Relaxed structures from a DFT study of the aqueous cleavage of the Si-N bond of Si(OSiH3)(NH2)2-NHSiH3 (a cluster model of silicon oxynitride) by HF; 3 further explicit waters

They can include metastable forms and fragments. Learned potentials proposed many of the starting structures.

The reactants' complex (1 F, 18 H, 3 N, 4 O and 3 Si atoms, singlet), relaxed in B3LYP-D4 in a continuum of water:
29
pbc="F F F"
N 0.064 2.033 -0.622
Si -0.487 0.79 0.397
N -1.714 -0.075 -0.639
O -1.344 1.182 1.715
Si -1.961 2.246 2.814
N 0.743 -0.26 0.867
Si 0.95 -1.058 2.398
F -0.654 -1.284 -2.668
O 1.222 0.558 -2.935
O 0.831 -3.105 -1.564
O 2.746 -1.099 -1.234
H -0.617 2.639 -1.082
H 0.862 2.588 -0.309
H -1.275 -0.58 -1.488
H -2.222 -0.789 -0.103
H -1.658 3.632 2.386
H -1.344 1.976 4.132
H -3.426 2.046 2.89
H 1.459 -0.49 0.161
H -0.265 -1.822 2.778
H 2.097 -1.986 2.258
H 1.232 -0.094 3.492
H -2.433 0.56 -1.012
H 0.903 1.165 -2.233
H 0.523 -0.146 -2.947
H 0.23 -2.455 -2.026
H 1.006 -3.801 -2.215
H 2.344 -0.466 -1.871
H 2.188 -1.903 -1.339

The products' complex (1 F, 18 H, 3 N, 4 O and 3 Si atoms, singlet), relaxed in B3LYP-D4 in a continuum of water:
29
pbc="F F F"
N -0.111 -1.148 1.625
Si -0.459 0.727 1.211
N -0.685 2.637 0.778
O 0.594 0.579 -0.169
Si 2.184 0.845 -0.392
N -0.121 -2.16 -1.272
Si 1.317 -2.979 -1.764
F 0.893 1.169 2.203
O -1.812 0.307 0.202
O -1.52 0.891 2.584
O -1.855 1.294 -2.31
H -0.792 -1.524 2.29
H 0.815 -1.291 2.036
H -0.717 2.794 -0.233
H -1.554 3.01 1.169
H 2.51 0.48 -1.796
H 2.551 2.274 -0.193
H 3.042 0.02 0.498
H 0.077 3.213 1.147
H 1.101 -4.438 -1.6
H 2.422 -2.527 -0.882
H 1.747 -2.74 -3.172
H -1.871 0.927 -1.387
H -1.052 1.135 3.392
H -0.095 -1.138 -1.229
H -2.781 1.483 -2.517
H -1.012 -2.471 -1.659
H -2.654 0.349 0.674
H -0.159 -1.722 0.767

An intermediate (1 F, 18 H, 3 N, 4 O and 3 Si atoms, singlet), relaxed in B3LYP-D4 in a continuum of water:
29
pbc="F F F"
N 1.811 0.615 0.076
Si 0.515 -0.306 -0.644
N -0.452 1.382 -0.978
O -0.743 -0.745 0.393
Si -0.907 -2.116 1.305
N 0.38 -0.737 -2.314
Si 0.998 -2.172 -3.053
F 1.353 -1.785 -0.312
O -0.862 2.797 1.649
O 1.112 1.245 2.712
O -2.937 0.979 1.18
H 1.963 1.577 -0.224
H 2.711 0.14 0.136
H -1.398 1.212 -1.333
H 0.017 1.974 -1.671
H -2.202 -1.986 2.016
H 0.174 -2.234 2.313
H -0.949 -3.337 0.468
H -0.097 -0.102 -2.951
H 2.474 -2.306 -2.943
H 0.396 -3.421 -2.519
H 0.658 -2.091 -4.5
H -0.562 1.953 -0.124
H -0.162 2.302 2.145
H -0.794 3.72 1.933
H 1.384 0.933 1.802
H 0.769 0.456 3.159
H -2.358 1.729 1.433
H -2.292 0.325 0.845

An intermediate (1 F, 18 H, 3 N, 4 O and 3 Si atoms, singlet), relaxed in B3LYP-D4 in a continuum of water:
29
pbc="F F F"
N -0.97 1.332 2.309
Si -0.319 0.421 0.672
N 0.24 -0.451 -0.988
O -0.924 1.689 -0.222
Si -0.49 3.126 -0.877
N 1.306 0.513 1.259
Si 2.853 0.035 0.641
F -1.802 -2.881 -0.356
O -1.371 -0.784 1.048
O 0.728 -3.37 -0.642
O -2.25 -1.321 -2.379
H -0.812 0.785 3.162
H -1.981 1.48 2.244
H 0.903 0.098 -1.542
H 0.639 -1.398 -0.868
H -0.062 4.073 0.184
H 0.631 2.942 -1.834
H -1.663 3.683 -1.591
H -0.587 -0.586 -1.595
H 3.885 0.576 1.558
H 3.079 0.57 -0.727
H 3.01 -1.441 0.556
H -2.146 -2.004 -1.659
H -1.508 -1.598 0.479
H 1.403 0.927 2.186
H 1.092 -3.591 0.227
H -0.256 -3.285 -0.501
H -2.076 -1.794 -3.206
H -0.549 2.254 2.464

An intermediate (1 F, 18 H, 3 N, 4 O and 3 Si atoms, singlet), relaxed in B3LYP-D4 in a continuum of water:
29
pbc="F F F"
N -0.48 2.334 -0.509
Si -0.219 0.623 0.455
N -0.123 -1.008 1.552
O -1.668 -0.006 -0.275
Si -3.263 0.081 0.023
N 0.758 -0.089 -0.891
Si 0.027 -0.65 -2.352
F -1.166 1.32 1.739
O 1.229 1.266 1.2
O 3.367 -0.387 1.696
O 2.277 -2.347 -0.063
H -0.979 3.022 0.062
H 0.415 2.758 -0.768
H 1.039 1.769 2.003
H -0.786 -0.973 2.331
H -3.977 -0.665 -1.047
H -3.63 -0.531 1.33
H -3.764 1.483 0.016
H -0.35 -1.843 1.006
H 1.135 -0.924 -3.315
H -0.883 0.314 -3.034
H -0.709 -1.925 -2.169
H 1.71 -1.595 -0.386
H 2.627 0.248 1.532
H 1.652 0.382 -1.037
H 0.804 -1.156 1.958
H 3.129 -1.151 1.131
H 2.845 -2.57 -0.816
H -1.018 2.22 -1.372

An intermediate (1 F, 18 H, 3 N, 4 O and 3 Si atoms, singlet), relaxed in B3LYP-D4 in a continuum of water:
29
pbc="F F F"
N -0.423 2.289 -0.458
Si -0.22 0.612 0.555
N -0.053 -1.009 1.597
O -1.601 -0.042 -0.253
Si -3.221 -0.001 -0.076
N 0.845 -0.115 -0.865
Si 0.005 -0.646 -2.355
F -1.18 1.292 1.793
O 1.244 1.241 1.244
O 3.553 -0.355 1.289
O 2.001 -2.234 0.213
H -0.764 3.028 0.164
H 0.463 2.63 -0.843
H 1.103 1.71 2.078
H -0.944 -1.502 1.695
H -3.824 -0.759 -1.202
H -3.652 -0.631 1.201
H -3.744 1.391 -0.111
H 0.633 -1.677 1.173
H 1.086 -0.92 -3.337
H -0.853 0.424 -2.901
H -0.726 -1.9 -2.098
H 1.37 -1.003 -0.482
H 2.816 0.292 1.329
H 1.609 0.532 -1.091
H 0.279 -0.804 2.543
H 3.108 -1.144 0.866
H 2.175 -2.934 -0.431
H -1.087 2.235 -1.236

An intermediate (1 F, 18 H, 3 N, 4 O and 3 Si atoms, singlet), relaxed in B3LYP-D4 in a continuum of water:
29
pbc="F F F"
N 1.3 -0.629 -2.27
Si -0.052 -0.23 -0.88
N 0.562 1.436 -0.593
O 1.033 -0.887 0.35
Si 1.353 -2.454 0.714
N -1.455 -0.058 0.526
Si -2.886 0.943 0.1
F -0.657 -1.845 -1.142
O -1.164 0.36 -2.085
O 1.413 0.496 2.729
O -0.229 2.63 1.773
H 1.204 -1.573 -2.656
H 2.258 -0.547 -1.918
H 1.556 1.472 -0.368
H 0.408 2.064 -1.381
H 2.447 -2.456 1.72
H 1.818 -3.225 -0.468
H 0.187 -3.155 1.314
H -0.005 2.279 0.858
H -2.468 2.257 -0.413
H -3.723 0.184 -0.848
H -3.649 1.137 1.359
H 1.214 0.021 -3.055
H -1.676 -0.345 -2.501
H -1.012 0.32 1.37
H 2.354 0.715 2.801
H 1.321 0.063 1.847
H 0.307 2.036 2.335
H -1.758 -1.004 0.783

An intermediate (1 F, 18 H, 3 N, 4 O and 3 Si atoms, singlet), relaxed in B3LYP-D4 in a continuum of water:
29
pbc="F F F"
N -1.413 -1.624 0.464
Si -0.8 -0.045 0.692
N -2.321 0.349 1.899
O -1.333 1.153 -0.337
Si -0.997 2.705 -0.736
N 0.328 0.452 1.907
Si 2.029 0.731 1.765
F 1.486 -2.369 -3.283
O 0.626 -0.386 -0.458
O 1.748 -2.678 -0.797
O 0.448 -0.092 -3.005
H -0.957 -2.315 -0.122
H -2.224 -2.001 0.943
H -2.302 1.319 2.229
H -2.354 -0.245 2.735
H -1.198 3.6 0.432
H 0.405 2.844 -1.203
H -1.918 3.11 -1.825
H -3.218 0.229 1.418
H 2.372 1.747 0.737
H 2.483 1.241 3.086
H 2.811 -0.495 1.46
H 0.838 -1.013 -3.2
H 0.487 -0.175 -1.448
H -0.041 0.662 2.833
H 1.697 -2.614 -1.812
H 2.692 -2.683 -0.577
H 1.09 -1.295 -0.461
H -0.463 -0.113 -3.336

An intermediate (1 F, 18 H, 3 N, 4 O and 3 Si atoms, singlet), relaxed in B3LYP-D4 in a continuum of water:
29
pbc="F F F"
N 0.833 -0.273 2.113
Si 0.436 -0.424 0.087
N -0.676 -1.702 0.518
O 0.122 -0.545 -1.609
Si -0.866 0.209 -2.662
N 2.141 -0.572 -0.166
Si 2.883 -0.724 -1.719
F 1.023 3.114 -0.592
O -3.118 -0.579 1.327
O -1.795 1.582 2.331
O -0.197 1.153 0.199
H -0.011 -0.121 2.674
H 1.451 0.519 2.31
H -3.628 -0.353 0.534
H -2.273 -0.988 0.981
H -0.439 1.606 -2.938
H -2.272 0.244 -2.176
H -0.837 -0.54 -3.945
H -0.923 -2.331 -0.245
H 4.351 -0.787 -1.47
H 2.513 -1.96 -2.455
H 2.643 0.43 -2.623
H -0.726 1.399 1.003
H -2.31 2.402 2.293
H 2.781 -0.573 0.625
H -0.51 -2.251 1.359
H -2.412 0.865 2.032
H 0.525 2.304 -0.28
H 1.292 -1.106 2.493
